Relaxed structures from a DFT study of these cases:
- bulk polar (Pca21) Hf0.5Zr0.5O2; ordered alloy, stress-free
- bulk fcc Cu; stress-free
- a shorted capacitor of polar (Pca21) Hf0.5Zr0.5O2 (001) between Cu(111) electrodes; 8 cation planes thick, ordered alloy, fcc Cu strained to fit the film, abrupt single-domain model

They can include metastable forms, forms that only their symmetry keeps from distorting, and reference structures, such as a clean host or a free molecule. Many lattices were held, and may come from another functional. Learned potentials proposed many of the starting structures, and made any amorphous part.

A periodic stack of film and electrode (75 Cu, 24 Hf, 96 O and 24 Zr atoms), relaxed in r2SCAN+rVV10 with its third lattice vector free:
219
Lattice="5.2469 5.0351 0 -5.2423 10.0702 0 -0.5245 5.2972 31.2824" pbc="T T T"
Hf -0.156 4.859 0.01
Hf 5.067 4.994 0.031
Hf -0.217 9.877 0.017
Zr 2.37 2.589 0.052
O -1.919 5.945 0.551
O 0.704 6.598 0.637
O 0.725 1.617 0.72
O 3.303 5.973 0.686
O -1.919 10.984 0.681
O 0.699 11.583 0.702
O -1.28 13.618 1.078
O -1.254 8.561 1.243
O -3.876 9.027 1.237
O 1.363 8.991 1.248
O -1.245 3.574 1.267
O 1.32 3.97 1.291
Zr 2.76 4.998 2.512
Hf 0.156 7.624 2.509
Zr -2.47 9.997 2.541
Zr 2.764 10.03 2.503
Hf 0.147 12.653 2.47
Hf 0.136 2.637 2.586
O -0.705 5.927 3.175
O 4.548 5.93 3.174
O 1.909 6.683 3.189
O -0.699 10.971 3.199
O -3.338 11.719 3.182
O 1.909 11.733 3.162
O -1.404 13.641 3.696
O -1.41 3.588 3.774
O 1.198 4.003 3.792
O -1.392 8.604 3.765
O -4.053 9.014 3.751
O 1.204 9.031 3.757
Hf -0.189 9.975 5.048
Hf -0.187 15.013 5.029
Hf -0.198 4.952 5.062
Zr -2.822 7.651 5.057
Zr 2.426 7.656 5.068
Zr -2.805 12.683 5.052
O -1.971 5.911 5.676
O 3.279 5.907 5.664
O 0.646 6.674 5.708
O -1.964 10.939 5.673
O -4.597 11.707 5.687
O 0.654 11.699 5.706
O -1.253 3.575 6.302
O 1.349 3.992 6.301
O -1.252 8.606 6.3
O -3.897 9.034 6.289
O 1.347 9.033 6.301
O -1.244 13.64 6.271
Hf 0.151 2.625 7.572
Zr 2.772 4.967 7.574
Hf 0.149 7.664 7.579
Zr -2.47 9.995 7.581
Zr 2.771 10.002 7.587
Hf 0.153 12.692 7.567
O -0.687 5.931 8.213
O 4.559 5.93 8.208
O 1.932 6.71 8.187
O -0.687 10.966 8.216
O -3.313 11.742 8.183
O 1.932 11.746 8.19
O 1.212 4.005 8.824
O -1.386 8.611 8.83
O 3.859 8.612 8.826
O -4.032 9.038 8.82
O 1.212 9.042 8.831
O -1.386 13.647 8.812
Hf -0.196 4.953 10.091
Zr -2.818 7.651 10.112
Zr 2.429 7.656 10.107
Hf -0.196 9.986 10.102
Zr -2.811 12.68 10.095
Hf -0.19 15.016 10.088
O -1.984 5.889 10.685
O 3.262 5.89 10.687
O 0.636 6.697 10.712
O -1.989 10.922 10.686
O -4.616 11.732 10.702
O 0.629 11.736 10.705
O 1.337 4.005 11.349
O -1.256 13.635 11.349
O -1.26 8.6 11.36
O 3.983 8.607 11.355
O 1.343 9.047 11.362
O 1.339 14.085 11.352
Hf 0.157 2.621 12.591
Hf 0.162 7.659 12.61
Zr -2.458 9.999 12.628
Zr 2.794 10.012 12.63
Hf 0.167 12.679 12.605
Zr -2.47 15.037 12.598
O 1.99 6.763 13.141
O -0.633 10.895 13.136
O -3.278 11.8 13.135
O 2.004 11.815 13.095
O -0.618 5.867 13.161
O -0.642 15.947 13.17
O 1.232 4.016 13.897
O -1.345 8.577 13.895
O 3.907 8.568 13.893
O 1.237 9.066 13.897
O -1.376 13.623 13.876
O 1.249 14.091 13.88
Hf -0.22 4.935 15.122
Zr -2.827 7.628 15.102
Zr 2.426 7.665 15.087
Hf -0.222 10.001 15.117
Zr -2.84 12.676 15.095
Hf -0.216 14.997 15.062
O -2.126 10.799 15.395
O 3.128 10.763 15.386
O 0.499 11.897 15.362
O 0.558 6.779 15.488
O -4.717 11.795 15.546
O -2.062 15.889 15.538
O -1.336 8.538 16.419
O -1.326 13.614 16.438
O -3.977 14.099 16.443
O 1.24 14.177 16.449
O 3.891 8.517 16.483
O 1.282 9.044 16.453
Hf 0.135 7.522 17.44
O -0.516 10.731 17.441
Hf 0.168 12.573 17.399
Zr -2.447 10.08 17.461
Zr 2.755 10.098 17.48
O 2.093 11.97 17.466
Hf -5.072 12.562 17.475
Zr -2.485 15.109 17.505
O -0.564 5.668 17.576
O -3.141 11.918 17.698
O 1.989 6.844 17.838
O -0.635 15.844 17.91
Cu -0.185 4.889 19.729
Cu 1.612 6.573 19.933
Cu -2.336 11.931 19.925
Cu 1.882 12.896 19.873
Cu 3.342 8.28 20.034
Cu 0.831 8.887 20.046
Cu 0.112 11.214 20.04
Cu -0.547 13.56 20.014
Cu -1.141 15.955 20.004
Cu -0.915 7.229 20.1
Cu -1.608 9.511 20.098
Cu -2.974 14.28 20.113
Cu 1.247 15.22 20.106
Cu 2.561 10.545 20.201
Cu -4.746 12.677 20.205
Cu 0.199 6.269 22.037
Cu 1.937 7.957 22.114
Cu 3.706 9.635 22.143
Cu -1.257 10.971 22.107
Cu -3.679 11.637 22.137
Cu 2.946 11.984 22.129
Cu 0.523 12.642 22.086
Cu -1.932 13.311 22.135
Cu -0.192 14.997 22.145
Cu -2.61 15.704 22.078
Cu -0.533 8.614 22.194
Cu -2.987 9.274 22.162
Cu 1.174 10.297 22.182
Cu -4.372 14.024 22.175
Cu -0.889 17.341 22.175
Cu -1.22 6.017 24.173
Cu 0.538 7.672 24.216
Cu -1.936 8.345 24.219
Cu 2.269 9.358 24.205
Cu -2.631 10.7 24.216
Cu 1.555 11.714 24.213
Cu -0.868 12.377 24.198
Cu -3.334 13.048 24.208
Cu 0.857 14.055 24.206
Cu -1.597 14.74 24.213
Cu -4.01 15.418 24.178
Cu -0.528 18.754 24.21
Cu -0.192 10.037 24.263
Cu 0.159 16.402 24.26
Cu -2.273 17.071 24.281
Cu -0.171 5.074 26.224
Cu -0.876 7.418 26.288
Cu 3.333 8.416 26.307
Cu 0.88 9.069 26.323
Cu -1.572 9.754 26.301
Cu 2.605 10.769 26.257
Cu 0.191 11.45 26.34
Cu -2.272 12.128 26.254
Cu -4.748 12.791 26.294
Cu 1.911 13.13 26.308
Cu -0.534 13.807 26.286
Cu -2.983 14.474 26.293
Cu 1.232 15.458 26.292
Cu 1.591 6.718 26.358
Cu -1.224 16.149 26.437
Cu 3.635 9.775 28.237
Cu 0.245 6.473 28.34
Cu -1.252 11.216 28.318
Cu -3.665 11.85 28.286
Cu 2.904 12.179 28.318
Cu -1.932 13.51 28.322
Cu -4.371 14.204 28.28
Cu 1.977 8.098 28.402
Cu -0.532 8.812 28.376
Cu 1.173 10.501 28.438
Cu 0.501 12.833 28.427
Cu 2.295 14.572 28.378
Cu -0.129 15.233 28.386
Cu -2.581 15.895 28.661
Cu -0.829 17.55 28.831
O 4.022 11.156 29.593
O -1.946 8.982 30.036
O 0.487 14.097 30.029
O 0.839 9.269 30.059
O -5.063 13.854 30.112
O -2.277 14.324 30.075
Zr -3.395 12.988 31.236
Zr 1.926 13.025 31.267
